Relaxed surfaces of CaMn2AsN (Cmcm)

Miller indices refer to the conventional cell with roughly a = 3.7 Å, b = 10.6 Å, c = 7.0 Å. A slab's termination, or an adsorbate's site, needn't be the most stable one. Unless it was free, the lattice is the bulk crystal's, which may come from another functional.

A (041) slab (10 As, 10 Ca, 20 Mn and 10 N atoms, net moment 0.4 μB), relaxed in r2SCAN with the first 16 atoms held:
50
Lattice="3.7632 0 0 1.8816 15.6438 0 0 0 28.0558" pbc="T T F"
Mn 1.882 6.579 11.775
Ca 3.763 0.345 11.885
As 3.763 8.254 12.102
Mn 3.763 10.753 12.429
N 3.763 14.45 12.921
Mn 1.882 2.503 13.413
As 1.882 5.002 13.74
Ca 1.882 12.911 13.957
Mn 3.763 6.677 14.067
N 3.763 11.082 14.274
Mn 3.763 15.488 14.481
Ca 1.882 9.254 14.591
As 3.763 1.519 14.807
Mn 3.763 4.018 15.135
N 3.763 7.715 15.627
Mn 3.763 11.412 16.118
N 1.882 11.964 7.963
Mn 3.763 0.347 8.199
As 3.763 2.811 8.267
Ca 3.763 10.507 8.367
Mn 1.882 4.377 8.763
N 1.882 8.792 8.954
Mn 1.882 13.188 9.102
Ca 3.763 7.209 9.223
As 3.763 14.917 9.376
Mn 1.882 1.847 9.718
N 1.882 5.565 10.176
Mn 1.882 9.248 10.736
As 1.882 11.748 11.078
Ca 3.763 3.987 11.257
Mn 3.763 13.407 11.368
N 1.882 2.176 11.575
As 3.763 13.915 16.396
Ca 1.882 6.156 16.642
Mn 1.882 15.576 16.761
N 3.763 4.336 16.992
Ca 1.882 2.531 17.245
Mn 3.763 8.766 17.166
As 1.882 10.446 17.564
Mn 1.882 12.947 17.744
N 3.763 0.912 18.384
Mn 3.763 4.621 18.841
As 3.763 7.177 19.202
Ca 3.763 15.008 19.277
Mn 1.882 8.825 19.406
N 1.882 13.306 19.591
Mn 3.763 2.11 19.783
Ca 3.763 11.813 19.922
As 1.882 3.649 20.301
Mn 1.882 6.086 20.405

A (150) slab (12 As, 12 Ca, 24 Mn and 12 N atoms), relaxed in r2SCAN:
60
Lattice="7.2582 0 0 0 11.0686 0 0 0 26.2566" pbc="T T F"
As 1.814 6.282 7.383
Ca 5.444 0.811 7.61
Mn 0.501 8.33 7.812
Mn 3.128 8.33 7.812
N 3.765 2 8.501
N 7.123 2 8.501
As 5.444 7.99 8.51
Ca 1.815 3.345 8.666
Mn 3.996 5.887 8.67
Mn 6.891 5.887 8.67
As 1.815 9.766 9.34
Ca 5.444 3.207 9.663
Mn 0.401 0.788 9.761
Mn 3.229 0.788 9.76
N 3.655 5.005 10.224
N 7.233 5.005 10.224
Mn 4.017 9.05 10.494
Mn 6.87 9.05 10.494
As 5.444 0.038 10.78
Ca 1.815 6.735 10.846
Ca 5.444 6.332 11.518
As 1.815 1.841 11.589
Mn 0.405 3.951 11.722
Mn 3.225 3.951 11.722
N 0.013 8.144 12.083
N 3.616 8.144 12.083
Mn 4.018 1.167 12.578
Mn 6.869 1.166 12.577
As 5.444 3.267 12.763
Ca 1.815 9.938 12.808
Ca 5.444 9.507 13.449
As 1.815 5.109 13.493
Mn 0.389 7.209 13.679
Mn 3.24 7.209 13.679
N 3.642 0.232 14.174
N 7.245 0.232 14.174
Mn 4.034 4.425 14.535
Mn 6.854 4.425 14.535
Ca 1.815 2.044 14.739
As 5.444 6.535 14.668
Ca 5.444 1.641 15.411
As 1.814 8.338 15.476
Mn 0.388 10.395 15.763
Mn 3.241 10.395 15.763
N 0.026 3.371 16.032
N 3.603 3.371 16.032
Mn 4.03 7.588 16.496
Mn 6.858 7.588 16.496
Ca 1.815 5.169 16.594
As 5.444 9.679 16.916
Mn 0.367 2.489 17.587
Mn 3.262 2.489 17.587
Ca 5.444 5.031 17.591
As 1.814 0.385 17.746
N 0.136 6.376 17.756
N 3.494 6.376 17.756
Mn 4.13 0.046 18.444
Mn 6.757 0.046 18.445
Ca 1.815 7.565 18.647
As 5.444 2.094 18.873

A (031) slab (14 As, 14 Ca, 28 Mn and 14 N atoms, net moment 1.4 μB), relaxed in r2SCAN with the first 27 atoms held:
70
Lattice="3.7632 0 0 0 24.7012 0 0 0 26.9304" pbc="T T F"
Mn 0 18.832 11.021
As 0 21.352 11.073
Mn 1.882 23.053 11.214
Ca 0 0.971 11.452
Ca 1.882 13.687 12.135
Mn 0 16.307 12.374
As 1.882 18.007 12.515
Mn 1.882 20.527 12.567
Mn 1.882 3.283 12.734
N 0 11.905 12.65
N 1.882 24.255 12.65
As 1.882 5.802 12.786
Mn 0 7.503 12.927
Ca 1.882 10.122 13.165
Ca 0 22.839 13.849
Mn 1.882 0.757 14.087
As 0 2.458 14.228
Mn 0 4.977 14.28
N 0 8.706 14.364
Mn 0 12.434 14.448
N 1.882 21.056 14.364
As 0 14.954 14.5
Mn 1.882 16.654 14.641
Ca 0 19.274 14.879
Ca 1.882 7.289 15.562
Mn 0 9.908 15.801
As 1.882 11.609 15.941
As 0 3.017 7.585
Mn 0 0.562 7.776
Mn 1.882 4.616 7.924
N 1.882 8.784 7.875
N 0 21.242 7.968
Ca 0 7.433 8.064
Ca 1.882 19.823 8.533
Mn 0 22.58 8.965
Mn 1.882 2.217 9.135
As 1.882 24.324 9.065
N 1.882 5.951 9.193
Mn 1.882 9.73 9.282
As 1.882 12.196 9.318
N 0 18.19 9.299
Mn 0 13.785 9.618
Ca 1.882 16.639 9.751
Ca 0 4.518 10.445
Mn 1.882 7.18 10.649
As 0 8.884 10.833
Mn 0 11.391 10.842
N 1.882 2.749 10.944
N 0 15.124 10.887
Mn 1.882 14.127 15.916
N 0 5.518 16.091
N 1.882 17.787 16.164
Mn 1.882 21.551 16.173
As 1.882 24.077 16.228
Mn 0 1.055 16.368
Ca 1.882 3.776 16.524
Ca 0 16.362 17.215
Mn 1.882 19.151 17.418
N 1.882 14.678 17.717
As 0 20.743 17.704
N 0 2.282 17.835
Mn 0 23.217 17.79
Mn 0 6.008 17.904
As 0 8.585 18.01
Mn 1.882 10.229 17.961
Ca 0 13.255 18.202
Ca 1.882 1.073 18.856
Mn 0 3.611 19.131
Mn 1.882 7.635 19.329
As 1.882 5.214 19.454

A (010) slab (4 As, 4 Ca, 8 Mn and 4 N atoms, net moment 0.6 μB), relaxed in r2SCAN with the first 8 atoms held:
20
Lattice="3.7632 0 0 0 7.2582 0 0 0 25.2358" pbc="T T F"
Ca 0 5.444 11.119
N 1.882 0 11.507
N 1.882 3.629 11.507
Ca 0 1.815 11.894
Mn 1.882 4.011 13.341
Mn 1.882 6.876 13.341
As 0 5.444 14.268
As 1.882 1.815 14.577
Mn 0 4.002 7.48
Mn 0 6.814 7.662
As 1.882 5.419 8.435
As 0 1.816 8.67
Mn 1.882 0.422 9.693
Mn 1.882 3.203 9.694
Mn 0 0.394 15.49
Mn 0 3.234 15.49
Ca 1.882 5.447 17.118
N 0 0.035 17.261
N 0 3.595 17.259
Ca 1.882 1.815 17.619

A (061) slab (12 As, 12 Ca, 24 Mn and 12 N atoms, net moment 0.1 μB), relaxed in r2SCAN with the first 25 atoms held:
60
Lattice="3.7632 0 0 1.8816 22.5419 0 0 0 26.9267" pbc="T T F"
As 1.882 4.055 11.265
Mn 3.763 21.388 11.381
N 3.763 13.534 11.586
Mn 3.763 5.679 11.79
As 3.763 0.47 11.906
Ca 1.882 11.881 12.429
Mn 3.763 2.911 12.531
N 3.763 10.028 12.525
Mn 3.763 17.145 12.518
Ca 1.882 8.175 12.62
As 3.763 19.586 13.143
Mn 3.763 14.377 13.259
N 3.763 6.523 13.463
Mn 1.882 21.21 13.668
As 1.882 16.001 13.784
Ca 1.882 4.87 14.307
N 3.763 3.017 14.402
Mn 3.763 10.134 14.395
Mn 1.882 18.442 14.409
Ca 1.882 1.164 14.497
As 3.763 12.575 15.02
Mn 3.763 7.366 15.136
N 1.882 22.053 15.341
Mn 1.882 14.199 15.545
As 1.882 8.99 15.661
As 1.882 18.049 7.52
Mn 3.763 19.577 8.097
Ca 3.763 2.956 8.676
N 1.882 1.456 8.835
Mn 3.763 16.991 8.774
Mn 1.882 8.73 8.899
Ca 1.882 22.228 8.932
As 1.882 11.122 9.323
Mn 1.882 5.868 9.611
N 3.763 20.614 9.658
As 3.763 7.486 9.949
Mn 3.763 12.613 9.977
Ca 1.882 18.892 10.542
N 3.763 16.917 10.644
Mn 1.882 1.594 10.709
Mn 3.763 9.974 10.651
Ca 1.882 15.228 10.845
Ca 3.763 20.365 16.093
Mn 3.763 3.12 16.284
Mn 1.882 11.435 16.273
N 1.882 18.695 16.272
Ca 3.763 16.653 16.396
Mn 3.763 0.482 16.929
As 3.763 5.624 16.932
N 1.882 15.014 17.248
Mn 1.882 7.316 17.437
As 1.882 1.974 17.595
Mn 1.882 4.42 17.974
Ca 3.763 13.287 18.019
N 1.882 11.673 18.093
Mn 1.882 18.583 18.139
Ca 3.763 9.903 18.488
N 1.882 8.405 18.709
Mn 1.882 16.01 18.826
As 3.763 17.551 19.401

A (151) slab (12 As, 12 Ca, 24 Mn and 12 N atoms, net moment 0.1 μB), relaxed in r2SCAN with the first 23 atoms held:
60
Lattice="8.1758 0 0 3.8454 10.1864 0 0 0 26.1463" pbc="T T F"
Mn 8.46 0.946 10.986
Ca 9.544 3.973 11.335
N 7.067 4.88 11.495
Ca 4.59 5.786 11.656
Mn 5.674 8.813 12.004
Mn 4.184 2.604 12.144
As 6.322 1.244 12.325
N 10.289 6.249 12.452
As 2.234 1.068 12.578
Mn 8.218 9.895 12.759
Mn 6.728 3.685 12.899
Ca 7.812 6.712 13.248
N 5.335 7.619 13.408
Ca 11.034 8.526 13.568
Mn 8.272 1.366 13.917
Mn 2.452 5.343 14.056
As 4.59 3.984 14.238
N 8.557 8.989 14.364
As 8.678 3.807 14.491
Mn 2.64 2.447 14.672
Mn 4.996 6.425 14.811
Ca 6.08 9.451 15.16
N 7.933 0.172 15.32
Ca 8.335 9.168 7.658
Ca 8.213 0.439 8.013
N 6.135 9.795 8.014
As 5.543 5.754 8.39
As 9.583 5.987 8.403
Mn 3.559 7.169 8.443
Mn 9.134 3.605 8.45
N 5.643 0.731 8.662
Mn 3.439 4.509 8.997
Mn 5.83 8.287 9.015
Ca 3.101 1.291 9.426
N 8.742 2.195 9.54
Ca 6.226 2.968 9.695
Mn 7.45 5.963 10.013
Mn 9.767 10.011 10.268
As 3.715 8.668 10.434
N 3.81 3.511 10.529
As 7.81 8.451 10.672
Mn 9.938 7.071 10.784
Ca 5.48 1.066 15.348
Mn 6.591 4.091 15.899
Mn 8.889 8.192 16.047
N 3.048 1.479 16.232
As 2.838 6.746 16.175
As 6.943 6.529 16.504
Mn 9.1 5.166 16.665
Mn 11.353 9.269 16.779
Ca 8.762 2.008 17.058
N 6.22 2.744 17.167
Ca 3.779 3.71 17.207
Mn 4.811 7.237 17.564
N 1.6 3.985 17.694
Mn 3.427 0.55 17.765
Mn 5.771 1.545 18.408
Mn 7.193 8.091 18.449
As 9.292 9.323 18.357
As 5.154 9.506 18.453

A (010) slab (4 As, 4 Ca, 8 Mn and 4 N atoms), relaxed in r2SCAN:
20
Lattice="3.7632 0 0 0 7.2582 0 0 0 26.3743" pbc="T T F"
As 0 1.814 7.551
Mn 1.882 0.472 8.476
Mn 1.882 3.156 8.476
Ca 0 5.444 9.981
N 1.882 3.737 10.258
N 1.882 7.151 10.258
Ca 0 1.815 10.664
Mn 1.882 4.031 12.119
Mn 1.882 6.857 12.119
As 0 5.444 13.082
As 1.882 1.815 13.292
Mn 0 0.402 14.255
Mn 0 3.228 14.255
Ca 1.882 5.444 15.71
N 0 0.108 16.117
N 0 3.522 16.116
Ca 1.882 1.814 16.393
Mn 0 4.101 17.899
Mn 0 6.786 17.898
As 1.882 5.443 18.824

A (130) slab (8 As, 8 Ca, 16 Mn and 8 N atoms), relaxed in r2SCAN:
40
Lattice="7.2582 0 0 0 8.1159 0 0 0 25.8355" pbc="T T F"
As 1.857 4.644 7.927
N 3.591 0.4 8.008
Mn 3.194 6.846 8.344
Ca 1.966 1.747 8.703
Mn 0.636 6.514 8.871
Mn 6.912 3.948 8.992
Mn 3.982 4.07 9.103
Ca 5.283 1.067 9.284
As 5.513 6.006 9.423
N 7.204 2.544 10.149
N 3.635 2.712 10.337
As 1.79 7.441 10.804
Ca 1.792 4.224 11.38
Mn 0.355 1.271 11.48
Mn 4.028 6.492 11.522
Mn 3.202 1.322 11.551
Mn 6.847 6.504 11.614
Ca 5.43 3.634 11.902
As 5.397 0.37 12.328
N 3.601 5.249 12.879
N 7.23 5.22 12.957
As 1.767 1.983 13.508
Ca 1.801 6.835 13.934
Mn 3.218 3.966 14.221
Mn 6.831 1.032 14.285
Mn 0.398 3.977 14.314
Mn 3.984 1.082 14.355
Ca 5.421 6.246 14.456
As 5.419 3.028 15.031
N 0.006 7.757 15.499
N 3.575 7.925 15.687
As 1.883 4.464 16.413
Ca 1.654 1.287 16.551
Mn 0.353 6.399 16.733
Mn 3.283 6.521 16.843
Mn 4.265 3.956 16.964
Ca 5.595 0.606 17.132
Mn 6.823 3.624 17.492
N 7.22 1.954 17.827
As 5.486 5.826 17.908

A (130) slab (8 As, 8 Ca, 16 Mn and 8 N atoms, net moment 0.7 μB), relaxed in r2SCAN with the first 17 atoms held:
40
Lattice="7.2582 0 0 0 8.1159 0 0 0 25.2667" pbc="T T F"
As 1.815 7.44 10.783
Ca 1.815 4.205 11.296
Mn 0.382 1.299 11.49
Mn 3.247 1.299 11.49
Mn 4.011 6.553 11.642
Mn 6.876 6.553 11.642
Ca 5.444 3.648 11.835
As 5.444 0.412 12.349
N 0 5.235 12.918
N 3.629 5.235 12.918
As 1.815 1.942 13.487
Ca 1.815 6.822 14
Mn 0.382 3.917 14.194
Mn 3.247 3.917 14.194
Mn 4.011 1.054 14.346
Mn 6.876 1.054 14.346
Ca 5.444 6.265 14.539
As 1.815 4.768 8.042
N 0.07 0.165 8.115
N 3.56 0.166 8.117
Ca 1.814 1.663 8.589
Mn 0.48 6.796 8.758
Mn 3.148 6.796 8.758
Ca 5.445 1.032 9.136
Mn 3.96 4.045 9.076
Mn 6.927 4.045 9.077
As 5.443 5.989 9.564
N 3.644 2.686 10.281
N 7.243 2.687 10.281
As 5.446 3.021 15.095
N 0.022 7.849 15.65
N 3.593 7.871 15.671
As 1.814 4.411 16.412
Ca 1.808 1.2 16.487
Mn 3.231 6.431 16.799
Mn 0.408 6.48 16.903
Ca 5.431 0.533 17.095
Mn 4.132 3.717 17.274
Mn 6.748 3.721 17.28
As 5.431 5.792 17.88

A (131) slab (10 As, 10 Ca, 20 Mn and 10 N atoms, net moment 0.2 μB), relaxed in r2SCAN with the first 14 atoms held:
50
Lattice="8.1159 0 0 2.6174 7.7455 0 0 0 27.4842" pbc="T T F"
Ca 3.911 0.379 11.691
Mn 6.817 1.654 12.373
N 5.499 5.858 12.578
Mn 1.563 2.316 12.782
Ca 4.468 3.591 13.464
As 8.791 7.36 13.744
N 2.881 1.513 13.844
Mn 9.679 5.001 13.782
As 7.704 3.412 13.945
Mn 6.817 5.77 13.906
Ca 3.911 7.18 14.225
Mn 4.199 0.71 14.907
N 2.881 4.914 15.111
Mn 7.062 1.372 15.316
Mn 6.778 4.328 7.965
N 10.499 7.512 8.073
As 3.408 1.43 8.592
Ca 9.684 5.459 8.575
As 4.701 5.316 8.722
Mn 3.944 7.686 8.73
N 8.01 3.427 8.878
Mn 6.716 6.823 8.883
Ca 6.503 1.245 9.186
Mn 1.369 2.516 9.675
N 8.072 6.74 10.119
Mn 4.204 3.224 10.184
Ca 7.091 4.491 11.022
As 0.693 0.57 11.219
Mn 4.235 5.954 11.171
N 5.484 2.463 11.341
As 2.239 4.333 11.4
Mn 9.453 6.703 11.401
Ca 1.867 2.62 15.978
Mn 7.024 4.071 16.276
As 6.142 6.446 16.292
N 0.263 0.546 16.383
As 5.072 2.475 16.505
Mn 4.137 4.848 16.523
Ca 9.404 6.254 16.626
Mn 4.165 7.474 17.504
N 8.271 3.979 17.691
Mn 4.382 0.5 17.973
Ca 7.44 1.632 18.343
Mn 4.173 2.979 18.799
N 8.472 7.369 18.797
Mn 1.571 3.893 18.951
As 3.713 5.373 19.063
Ca 6.921 5.487 19.054
As 2.289 1.456 19.183
Mn 9.778 6.493 19.688

A (131) slab (10 As, 10 Ca, 20 Mn and 10 N atoms, net moment 0.5 μB), relaxed in r2SCAN with the first 14 atoms held:
50
Lattice="8.1159 0 0 2.6174 7.7455 0 0 0 27.4842" pbc="T T F"
Ca 3.911 0.379 11.691
Mn 6.817 1.654 12.373
N 5.499 5.858 12.578
Mn 1.563 2.316 12.782
Ca 4.468 3.591 13.464
As 8.791 7.36 13.744
N 2.881 1.513 13.844
Mn 9.679 5.001 13.782
As 7.704 3.412 13.945
Mn 6.817 5.77 13.906
Ca 3.911 7.18 14.225
Mn 4.199 0.71 14.907
N 2.881 4.914 15.111
Mn 7.062 1.372 15.316
Mn 6.78 4.33 7.968
N 10.513 7.52 8.075
As 3.405 1.429 8.595
Ca 9.688 5.462 8.578
As 4.7 5.319 8.719
Mn 3.947 7.691 8.747
N 8.012 3.43 8.878
Mn 6.718 6.82 8.88
Ca 6.504 1.249 9.188
Mn 1.37 2.523 9.681
N 8.079 6.744 10.111
Mn 4.205 3.226 10.183
Ca 7.091 4.492 11.028
As 0.694 0.568 11.215
Mn 4.238 5.952 11.17
N 5.486 2.462 11.335
As 2.241 4.333 11.399
Mn 9.453 6.703 11.402
Ca 1.878 2.592 15.968
Mn 7.04 4.074 16.294
As 6.122 6.441 16.297
N 0.275 0.553 16.364
As 5.08 2.48 16.49
Mn 4.123 4.849 16.539
Ca 9.389 6.276 16.592
Mn 4.094 7.453 17.556
N 8.3 3.993 17.716
Mn 4.39 0.497 17.956
Ca 7.444 1.639 18.343
Mn 4.247 2.934 18.83
N 8.482 7.369 18.773
Mn 1.654 3.911 18.871
As 3.796 5.312 19.127
Ca 6.963 5.506 19.064
As 2.301 1.479 19.153
Mn 9.878 6.524 19.552

A (031) slab (14 As, 14 Ca, 28 Mn and 14 N atoms), relaxed in r2SCAN:
70
Lattice="3.7632 0 0 0 24.7012 0 0 0 26.331" pbc="T T F"
As 0 2.371 7.697
Ca 0 22.422 7.721
Mn 1.882 0.833 7.801
Mn 0 4.791 7.96
As 0 14.984 8.139
N 1.882 20.985 8.199
Mn 0 12.532 8.308
N 0 8.604 8.456
Mn 1.882 16.566 8.489
Ca 0 19.321 8.7
Ca 1.882 7.302 9.028
Mn 0 9.907 9.522
N 0 5.492 9.635
As 1.882 11.628 9.61
Mn 1.882 14.189 9.697
N 1.882 17.908 9.759
As 1.882 24.05 9.826
Mn 0 1.095 9.919
Mn 1.882 21.541 9.996
Ca 1.882 3.682 10.179
Ca 0 16.423 11.044
Mn 1.882 19.053 11.265
N 0 2.293 11.365
Mn 0 6.049 11.433
Mn 0 23.265 11.376
N 1.882 14.693 11.514
As 0 20.737 11.453
As 0 8.574 11.58
Mn 1.882 10.273 11.717
Ca 0 12.877 11.991
Ca 1.882 0.887 12.587
Mn 0 3.522 12.778
As 1.882 5.222 12.945
Mn 1.882 7.74 13.018
N 1.882 11.459 13.167
N 0 23.81 13.166
Mn 1.882 15.179 13.316
As 1.882 17.697 13.389
Mn 0 19.397 13.555
Ca 1.882 22.032 13.746
Ca 0 10.042 14.343
Mn 1.882 12.646 14.618
N 1.882 8.226 14.82
As 0 14.344 14.754
As 0 2.183 14.88
Mn 0 16.87 14.9
N 0 20.626 14.968
Mn 0 24.355 14.957
Mn 1.882 3.867 15.069
Ca 0 6.496 15.291
Ca 1.882 19.237 16.154
Mn 1.882 1.378 16.338
Mn 0 21.824 16.414
As 1.882 23.571 16.507
N 1.882 5.012 16.575
Mn 1.882 8.73 16.638
As 1.882 11.291 16.724
N 0 17.427 16.698
Mn 0 13.012 16.812
Ca 1.882 15.617 17.306
Ca 0 3.598 17.634
Mn 1.882 6.354 17.845
N 0 14.315 17.878
Mn 0 10.387 18.026
N 1.882 1.934 18.135
As 0 7.935 18.196
Mn 0 18.129 18.373
Mn 1.882 22.087 18.532
Ca 0 0.497 18.613
As 0 20.548 18.636
